Relaxed surfaces of Dy2Tm3S6 (C2/m)

Miller indices refer to the conventional cell with roughly a = 6.7 Å, b = 11.6 Å, c = 6.7 Å, beta = 109.5°. A slab's termination, or an adsorbate's site, needn't be the most stable one. Unless it was free, the lattice is the bulk crystal's, which may come from another functional.

A (10-1) slab with N added as an adsorbate (6 Dy, 1 N, 18 S and 9 Tm atoms), relaxed in RPBE with the first 22 atoms held:
34
Lattice="7.8105 0 0 0 11.676 0 0 0 20.8971" pbc="T T F"
S 3.91 5.838 6.041
S 3.996 2.005 6.347
S 7.807 5.838 6.303
S 3.996 9.671 6.347
S 7.712 2.014 6.398
S 7.712 9.662 6.398
Tm 5.846 0 6.607
Dy 1.962 3.874 6.558
Tm 5.84 3.949 6.644
Tm 5.84 7.727 6.644
Dy 1.962 7.802 6.558
S 1.931 0 9.153
S 5.875 0 9.244
Tm 7.809 1.927 9.199
Dy 3.903 1.951 9.199
S 1.943 3.921 9.172
S 5.863 3.921 9.225
Tm 7.809 5.838 9.199
S 1.943 7.755 9.172
S 5.863 7.755 9.225
Dy 3.903 9.725 9.199
Tm 7.809 9.749 9.199
N 0.249 9.533 11.399
Dy 5.78 3.901 11.836
Tm 1.965 3.986 11.751
Tm 1.895 7.84 11.802
Tm 1.731 11.508 11.814
Dy 6.002 8.033 11.859
S 0.057 2.041 11.984
S 3.735 2.004 12.03
S 3.796 9.747 12.017
S 7.778 5.886 12.072
S 3.902 5.921 12.286
S 0.224 9.542 13.179

A (10-1) slab with N added as an adsorbate (6 Dy, 1 N, 18 S and 9 Tm atoms), relaxed in RPBE with the first 22 atoms held:
34
Lattice="7.8105 0 0 0 11.676 0 0 0 20.8971" pbc="T T F"
S 3.91 5.838 6.041
S 3.996 2.005 6.347
S 7.807 5.838 6.303
S 3.996 9.671 6.347
S 7.712 2.014 6.398
S 7.712 9.662 6.398
Tm 5.846 0 6.607
Dy 1.962 3.874 6.558
Tm 5.84 3.949 6.644
Tm 5.84 7.727 6.644
Dy 1.962 7.802 6.558
S 1.931 0 9.153
S 5.875 0 9.244
Tm 7.809 1.927 9.199
Dy 3.903 1.951 9.199
S 1.943 3.921 9.172
S 5.863 3.921 9.225
Tm 7.809 5.838 9.199
S 1.943 7.755 9.172
S 5.863 7.755 9.225
Dy 3.903 9.725 9.199
Tm 7.809 9.749 9.199
N 3.656 9.497 11.452
Tm 1.966 3.976 11.745
Dy 5.895 3.888 11.833
Tm 2.041 7.835 11.804
Tm 2.192 11.511 11.819
Dy 5.677 8.032 11.864
S 0.163 2.011 11.978
S 0.106 9.733 11.963
S 3.84 2.02 12.051
S 7.792 5.93 12.088
S 3.927 5.872 12.283
S 3.655 9.557 13.235

A (10-1) slab (6 Dy, 18 S and 9 Tm atoms), relaxed in RPBE with the first 22 atoms held:
33
Lattice="7.8105 0 0 0 11.676 0 0 0 20.8971" pbc="T T F"
S 3.91 5.838 6.041
S 3.996 2.005 6.347
S 7.807 5.838 6.303
S 3.996 9.671 6.347
S 7.712 2.014 6.398
S 7.712 9.662 6.398
Tm 5.846 0 6.607
Dy 1.962 3.874 6.558
Tm 5.84 3.949 6.644
Tm 5.84 7.727 6.644
Dy 1.962 7.802 6.558
S 1.931 0 9.153
S 5.875 0 9.244
Tm 7.809 1.927 9.199
Dy 3.903 1.951 9.199
S 1.943 3.921 9.172
S 5.863 3.921 9.225
Tm 7.809 5.838 9.199
S 1.943 7.755 9.172
S 5.863 7.755 9.225
Dy 3.903 9.725 9.199
Tm 7.809 9.749 9.199
Tm 1.956 0 11.792
Tm 1.966 3.949 11.754
Dy 5.843 3.87 11.84
Tm 1.966 7.728 11.754
Dy 5.843 7.806 11.841
S 0.094 2.014 12.002
S 3.809 2.004 12.049
S 0.093 9.663 12.003
S 3.809 9.672 12.049
S 7.808 5.838 12.092
S 3.896 5.838 12.358

A (131) slab with N added as an adsorbate (6 Dy, 1 N, 18 S and 9 Tm atoms), relaxed in RPBE with the first 22 atoms held:
34
Lattice="8.7181 0 0 3.4886 10.4593 0 0 0 20.9115" pbc="T T F"
S 8.245 3.033 6.066
S 3.092 4.811 6.341
S 4.797 1.378 6.364
S 6.516 6.463 6.35
S 10.137 8.258 6.404
S 4.663 10.051 6.357
Tm 7.332 0.431 6.628
Dy 2.176 2.149 6.576
Tm 5.685 3.913 6.65
Dy 9.144 5.686 6.596
Tm 3.979 7.426 6.644
S 7.419 9.163 9.138
S 7.381 0.468 9.203
Tm 4.789 1.294 9.208
S 2.169 2.209 9.186
S 5.669 3.894 9.226
Tm 3.049 4.809 9.203
S 9.175 5.635 9.209
Dy 6.568 6.53 9.207
Tm 10.022 8.281 9.206
Dy 4.758 10.033 9.204
S 3.908 7.4 9.274
N 9.707 8.355 11.428
Tm 2.079 2.167 11.768
Dy 5.746 3.907 11.837
Tm 9.433 6.046 11.799
Tm 7.469 9.084 11.809
Dy 7.387 0.168 11.852
S 4.757 1.265 12.04
S 6.778 6.466 12.03
S 4.86 10.035 12.043
S 3.07 4.685 12.063
S 8.262 2.878 12.348
S 9.744 8.415 13.22

A (131) slab with N added as an adsorbate (6 Dy, 1 N, 18 S and 9 Tm atoms), relaxed in RPBE with the first 22 atoms held:
34
Lattice="8.7181 0 0 3.4886 10.4593 0 0 0 20.9115" pbc="T T F"
S 8.245 3.033 6.066
S 3.092 4.811 6.341
S 4.797 1.378 6.364
S 6.516 6.463 6.35
S 10.137 8.258 6.404
S 4.663 10.051 6.357
Tm 7.332 0.431 6.628
Dy 2.176 2.149 6.576
Tm 5.685 3.913 6.65
Dy 9.144 5.686 6.596
Tm 3.979 7.426 6.644
S 7.419 9.163 9.138
S 7.381 0.468 9.203
Tm 4.789 1.294 9.208
S 2.169 2.209 9.186
S 5.669 3.894 9.226
Tm 3.049 4.809 9.203
S 9.175 5.635 9.209
Dy 6.568 6.53 9.207
Tm 10.022 8.281 9.206
Dy 4.758 10.033 9.204
S 3.908 7.4 9.274
N 6.862 6.433 11.488
Dy 7.349 0.454 11.813
Tm 2.164 2.217 11.757
Tm 9.086 5.712 11.821
Tm 7.181 8.819 11.809
Dy 5.701 4.274 11.865
S 4.735 1.354 12.031
S 9.821 8.328 11.977
S 3.005 4.767 12.053
S 4.792 10.119 12.068
S 8.267 3.086 12.295
S 6.846 6.478 13.282

A (131) slab (6 Dy, 18 S and 9 Tm atoms), relaxed in RPBE with the first 22 atoms held:
33
Lattice="8.7181 0 0 3.4886 10.4593 0 0 0 20.9115" pbc="T T F"
S 8.245 3.033 6.066
S 3.092 4.811 6.341
S 4.797 1.378 6.364
S 6.516 6.463 6.35
S 10.137 8.258 6.404
S 4.663 10.051 6.357
Tm 7.332 0.431 6.628
Dy 2.176 2.149 6.576
Tm 5.685 3.913 6.65
Dy 9.144 5.686 6.596
Tm 3.979 7.426 6.644
S 7.419 9.163 9.138
S 7.381 0.468 9.203
Tm 4.789 1.294 9.208
S 2.169 2.209 9.186
S 5.669 3.894 9.226
Tm 3.049 4.809 9.203
S 9.175 5.635 9.209
Dy 6.568 6.53 9.207
Tm 10.022 8.281 9.206
Dy 4.758 10.033 9.204
S 3.908 7.4 9.274
Dy 7.409 0.415 11.816
Tm 2.15 2.187 11.758
Dy 5.662 3.955 11.836
Tm 9.227 5.675 11.783
Tm 7.343 9.135 11.77
S 9.905 8.305 12.008
S 4.745 1.291 12.071
S 3.04 4.72 12.052
S 6.664 6.511 12.055
S 4.811 10.097 12.065
S 8.31 3.068 12.348
